Relaxed structures: Pm-3m HoMg(110) on R-3m PtCoO2(01-12)

6 cells of HoMg(110) on 7 of PtCoO2(01-12), with [1-10] along [6-4-21]; the film is strained by +3.1% and −2.0% in the plane and −1.0% along its normal. The learned potential PET-MAD placed the film on the substrate, for up to three pairs of terminations. DFT then relaxed up to 6 Å on each side of the interface, with the rest of the substrate held and the rest of the film rigid, and the same atoms of each slab alone.

The interface (35 Co, 30 Ho, 30 Mg, 70 O and 35 Pt atoms), relaxed in r2SCAN+rVV10:
200
Lattice="-8.4461 6.1582 0 -2.8154 -12.3164 0 0 0 35.84" pbc="T T F"
O -4.221 -9.903 6.537
O -9.852 -3.745 6.537
O -7.036 -3.745 6.537
O -4.221 -3.745 6.537
O -1.406 -3.745 6.537
O -7.036 2.413 6.537
O -4.221 2.413 6.537
Co -5.628 -8.827 7.048
Co -2.812 -8.827 7.048
Co -8.443 -2.669 7.048
Co -5.628 -2.669 7.048
Co -2.812 -2.669 7.048
Co -8.443 3.489 7.048
Co -5.628 3.489 7.048
Pt -9.852 -5.624 7.092
Pt -7.037 -5.624 7.092
Pt -4.222 -5.624 7.092
Pt -1.406 -5.624 7.092
Pt -7.037 0.534 7.092
Pt -4.222 0.534 7.092
Pt -1.406 0.534 7.092
O -7.036 -7.594 7.504
O -4.221 -7.594 7.504
O -9.851 -1.436 7.504
O -7.036 -1.436 7.504
O -4.221 -1.436 7.504
O -1.405 -1.436 7.504
O -7.036 4.723 7.504
O -5.63 -9.224 8.853
O -2.815 -9.224 8.853
O -8.445 -3.066 8.853
O -5.63 -3.066 8.853
O -2.815 -3.066 8.853
O -8.445 3.092 8.853
O -5.63 3.092 8.853
Pt -2.816 -11.162 9.396
Co -7.038 -8.079 9.352
Co -4.223 -8.079 9.352
Pt -8.447 -5.003 9.396
Pt -5.632 -5.003 9.396
Pt -2.816 -5.003 9.396
Co -9.854 -1.921 9.352
Co -7.038 -1.921 9.352
Co -4.223 -1.921 9.352
Co -1.407 -1.921 9.352
Pt -8.447 1.155 9.396
Pt -5.632 1.155 9.396
Pt -2.816 1.155 9.396
Co -7.038 4.237 9.352
O -8.446 -6.94 9.89
O -5.63 -6.94 9.89
O -2.815 -6.94 9.89
O -8.446 -0.782 9.89
O -5.63 -0.782 9.89
O -2.815 -0.782 9.89
O -8.446 5.376 9.89
O -7.037 -8.589 11.18
O -4.222 -8.589 11.18
O -9.853 -2.431 11.18
O -7.037 -2.431 11.18
O -4.222 -2.431 11.18
O -1.407 -2.431 11.18
O -7.037 3.728 11.18
Pt -4.223 -10.524 11.702
Co -8.446 -7.445 11.702
Co -5.631 -7.445 11.702
Co -2.815 -7.445 11.702
Pt -9.854 -4.366 11.702
Pt -7.038 -4.366 11.702
Pt -4.223 -4.366 11.702
Pt -1.408 -4.366 11.702
Co -8.446 -1.287 11.702
Co -5.631 -1.287 11.702
Co -2.815 -1.287 11.702
Pt -7.038 1.792 11.702
Pt -4.223 1.792 11.702
Co -8.446 4.871 11.702
O -9.854 -6.295 12.238
O -7.038 -6.294 12.23
O -4.225 -6.297 12.231
O -9.854 -0.137 12.214
O -7.038 -0.139 12.219
O -4.222 -0.138 12.228
O -1.408 -0.136 12.23
O -2.811 -7.955 13.517
O -8.447 -7.934 13.53
O -5.632 -7.947 13.525
O -8.44 -1.798 13.515
O -5.627 -1.796 13.519
O -2.819 -1.781 13.526
O -8.451 4.382 13.529
Pt -5.641 -9.889 14.012
Pt -2.812 -9.895 14.018
Pt -8.45 -3.737 14.014
Pt -5.62 -3.742 14.016
Pt -2.82 -3.734 13.98
Co -9.846 -0.645 14.028
Co -7.031 -0.634 14.039
Pt -8.44 2.431 13.984
Pt -5.635 2.434 13.992
Co -9.858 -6.779 14.071
Co -7.033 -6.788 14.063
Co -4.216 -6.8 14.051
Co -4.234 -0.625 14.059
Co -1.417 -0.613 14.069
O -2.817 -5.65 14.493
O -8.436 0.513 14.504
O -5.637 0.529 14.501
O -2.814 -11.793 14.57
O -5.61 -5.655 14.567
O -8.45 -5.643 14.56
O -2.832 0.525 14.558
O -9.818 -1.187 15.847
O -7.011 -7.316 15.893
O -4.18 -7.342 15.933
O -7.034 -1.141 15.888
O -4.28 -1.137 15.926
O -1.454 -1.108 15.91
O -7.048 5.014 15.961
Pt -1.432 -3.068 16.295
Pt -4.225 -9.321 16.408
Co -2.737 -6.192 16.443
Pt -6.996 -3.082 16.38
Pt -4.193 -3.126 16.411
Co -8.445 -0.05 16.44
Pt -7.088 3.028 16.403
Pt -4.261 3.049 16.407
Co -8.395 -6.206 16.512
Co -5.583 -6.197 16.505
Pt -9.814 -3.112 16.463
Co -5.702 -0.007 16.521
Co -2.886 -0.04 16.54
Co -0.044 -0.044 16.558
O -1.411 -5.008 16.794
O -6.961 -5.034 16.905
O -4.148 -5.095 17.04
O -4.232 -11.215 17.119
O -7.136 1.135 17.133
O -4.327 1.131 17.14
O -9.792 -5.088 17.237
Ho -3.744 -7.453 18.345
Ho -5.416 -1.532 18.35
Ho -7.174 4.89 18.412
Mg -6.888 -7.604 18.509
Mg -8.852 -1.59 18.541
Mg -2.07 -1.628 18.498
Mg -5.835 1.824 18.504
Mg -2.659 -10.484 18.559
Ho -8.93 1.603 18.581
Ho -7.955 -4.557 18.667
Ho -2.847 1.641 18.65
Mg -4.252 -4.37 18.838
Mg -2.268 -6.102 21.135
Mg -6.424 -3.004 21.233
Mg -4.136 0.024 21.228
Mg -4.551 -9.119 21.268
Mg -8.852 -6.148 21.334
Ho -5.586 -6.103 21.315
Ho -9.777 -3.041 21.342
Ho -7.375 0.047 21.322
Ho -0.807 0.09 21.313
Ho -5.058 3.125 21.332
Mg -8.268 3.212 21.297
Ho -3.102 -3.004 21.388
Mg -2.463 -10.712 23.916
Mg -6.686 -7.633 23.916
Ho -3.401 -7.633 23.916
Ho -7.624 -4.554 23.916
Mg -4.34 -4.554 23.916
Ho -1.055 -4.554 23.916
Mg -8.563 -1.475 23.916
Ho -5.278 -1.475 23.916
Mg -1.994 -1.475 23.916
Mg -6.217 1.604 23.916
Ho -2.932 1.604 23.916
Ho -7.155 4.683 23.916
Mg -4.568 -9.176 26.541
Mg -8.791 -6.097 26.541
Mg -2.222 -6.097 26.541
Mg -6.445 -3.018 26.541
Mg -4.099 0.061 26.541
Mg -8.322 3.14 26.541
Ho -5.51 -6.098 26.609
Ho -9.733 -3.019 26.609
Ho -3.164 -3.019 26.609
Ho -7.387 0.06 26.609
Ho -0.818 0.06 26.609
Ho -5.041 3.14 26.609
Ho -3.395 -7.639 29.126
Ho -7.618 -4.56 29.126
Ho -1.048 -4.56 29.126
Ho -5.271 -1.481 29.126
Ho -2.925 1.598 29.126
Ho -7.149 4.678 29.126
Mg -2.453 -10.717 29.242
Mg -6.676 -7.638 29.242
Mg -4.329 -4.558 29.242
Mg -8.553 -1.479 29.242
Mg -1.983 -1.479 29.242
Mg -6.206 1.6 29.242

The strained slab of Pm-3m HoMg(110) alone (30 Ho and 30 Mg atoms), relaxed in r2SCAN+rVV10:
60
Lattice="-8.4461 6.1582 0 -2.8154 -12.3164 0 0 0 24" pbc="T T F"
Mg -2.484 -10.658 6.65
Mg -6.707 -7.579 6.65
Mg -4.361 -4.5 6.65
Mg -8.584 -1.421 6.65
Mg -2.015 -1.421 6.65
Mg -6.238 1.658 6.65
Ho -3.423 -7.579 6.905
Ho -7.646 -4.5 6.905
Ho -1.077 -4.5 6.905
Ho -5.3 -1.421 6.905
Ho -2.954 1.658 6.905
Ho -7.176 4.737 6.905
Ho -5.535 -6.039 9.295
Ho -9.758 -2.96 9.295
Ho -3.189 -2.96 9.295
Ho -7.412 0.119 9.295
Ho -0.843 0.119 9.295
Ho -5.066 3.198 9.295
Mg -4.596 -9.118 9.44
Mg -8.819 -6.039 9.44
Mg -2.25 -6.039 9.44
Mg -6.473 -2.96 9.44
Mg -4.127 0.119 9.44
Mg -8.35 3.198 9.44
Mg -2.487 -10.656 12.002
Mg -6.71 -7.577 12.002
Ho -3.426 -7.577 12.002
Ho -7.649 -4.498 12.002
Mg -4.364 -4.498 12.002
Ho -1.079 -4.498 12.002
Mg -8.587 -1.419 12.002
Ho -5.303 -1.419 12.002
Mg -2.018 -1.419 12.002
Mg -6.241 1.66 12.002
Ho -2.956 1.66 12.002
Ho -7.179 4.739 12.002
Mg -4.593 -9.12 14.627
Mg -8.816 -6.041 14.627
Mg -2.247 -6.041 14.627
Mg -6.47 -2.962 14.627
Mg -4.123 0.117 14.627
Mg -8.346 3.196 14.627
Ho -5.534 -6.042 14.695
Ho -9.757 -2.963 14.695
Ho -3.188 -2.963 14.695
Ho -7.411 0.117 14.695
Ho -0.842 0.116 14.695
Ho -5.065 3.196 14.695
Ho -3.419 -7.583 17.212
Ho -7.642 -4.504 17.212
Ho -1.073 -4.504 17.212
Ho -5.296 -1.425 17.212
Ho -2.95 1.654 17.212
Ho -7.173 4.734 17.212
Mg -2.477 -10.661 17.328
Mg -6.7 -7.582 17.328
Mg -4.354 -4.502 17.328
Mg -8.577 -1.423 17.328
Mg -2.008 -1.423 17.328
Mg -6.231 1.656 17.328
